Relaxed surfaces of InTe (Fm-3m)

Miller indices refer to the conventional cell with roughly a = 6.2 Å. A slab's termination, or an adsorbate's site, needn't be the most stable one. Unless it was free, the lattice is the bulk crystal's, which may come from another functional.

A (100) slab (5 In and 5 Te atoms), relaxed in r2SCAN+rVV10:
10
Lattice="4.3772 0 0 0 4.3772 0 0 0 26.7205" pbc="T T F"
Te 2.189 2.189 6.921
In 0 0 7.183
In 2.189 2.189 10.073
Te 0 0 10.197
In 0 0 13.36
Te 2.189 2.189 13.36
Te 0 0 16.523
In 2.189 2.189 16.648
In 0 0 19.537
Te 2.189 2.189 19.8

A (111) slab (8 In and 8 Te atoms), relaxed in r2SCAN+rVV10:
16
Lattice="4.3772 0 0 0 7.5815 0 0 0 28.6358" pbc="T T F"
In 0 0.03 7.204
Te 2.189 1.229 9.131
Te 0 5.044 9.065
In 2.189 6.248 10.61
In 0 2.569 10.774
Te 2.189 3.836 12.644
Te 0 7.535 12.585
In 2.189 1.234 14.264
In 0 5.084 14.371
Te 0 2.482 15.991
Te 2.189 6.364 16.051
In 2.189 3.749 17.862
In 0 0.07 18.026
Te 0 5.089 19.505
Te 2.189 1.274 19.571
In 2.189 6.288 21.432

A (311) slab (16 In and 16 Te atoms), relaxed in r2SCAN+rVV10:
32
Lattice="4.3772 0 0 0 14.5175 0 0 0 29.2715" pbc="T T F"
Te 0 1.762 7.189
In 0 10.796 7.881
In 2.189 3.315 8.314
Te 0 5.488 8.921
Te 2.189 12.785 8.967
In 0 0.244 9.735
In 2.189 7.294 10.026
Te 0 9.412 10.77
Te 2.189 2.134 11.008
In 2.189 11.395 11.647
In 0 4.108 11.757
Te 0 13.276 12.749
Te 2.189 6.018 12.759
In 0 8.05 13.592
In 2.189 0.643 13.832
Te 0 2.628 14.637
Te 2.189 9.91 14.634
In 0 11.895 15.44
In 2.189 4.488 15.68
Te 0 6.52 16.512
Te 2.189 13.779 16.522
In 2.189 8.43 17.515
In 0 1.143 17.624
Te 0 10.404 18.264
Te 2.189 3.126 18.501
In 0 5.244 19.246
In 2.189 12.293 19.537
Te 0 14.271 20.304
Te 2.189 7.05 20.351
In 0 9.223 20.957
In 2.189 1.742 21.39
Te 2.189 10.776 22.082

A (210) slab (22 In and 22 Te atoms), relaxed in r2SCAN+rVV10:
44
Lattice="6.1903 0 0 0 13.8419 0 0 0 29.566" pbc="T T F"
Te 3.095 0.267 7.053
In 0 0.258 7.333
Te 0 3.061 8.441
Te 3.095 9.862 8.359
In 0 9.908 8.564
In 3.095 2.78 8.668
In 3.095 12.552 9.624
Te 3.095 5.726 9.876
Te 0 12.624 9.993
In 0 5.576 10.082
In 3.095 8.492 10.998
In 0 1.579 11.235
Te 0 8.436 11.283
Te 3.095 1.501 11.364
In 3.095 4.281 12.664
In 0 11.11 12.75
Te 3.095 11.115 12.671
Te 0 4.256 12.767
Te 0 0.008 14.076
In 0 7.003 14.063
Te 3.095 6.98 14.098
In 3.095 13.819 14.152
In 3.095 9.712 15.414
In 0 2.686 15.503
Te 3.095 2.71 15.468
Te 0 9.682 15.49
Te 0 5.434 16.799
In 0 12.421 16.816
In 3.095 5.409 16.902
Te 3.095 12.417 16.895
Te 3.095 8.189 18.202
Te 0 1.253 18.283
In 0 8.11 18.331
In 3.095 1.197 18.568
In 0 4.113 19.484
Te 0 10.907 19.573
Te 3.095 3.963 19.69
In 3.095 10.979 19.942
In 3.095 6.91 20.898
In 0 13.623 21.002
Te 0 6.629 21.125
Te 3.095 13.669 21.207
In 0 9.431 22.233
Te 3.095 9.422 22.513
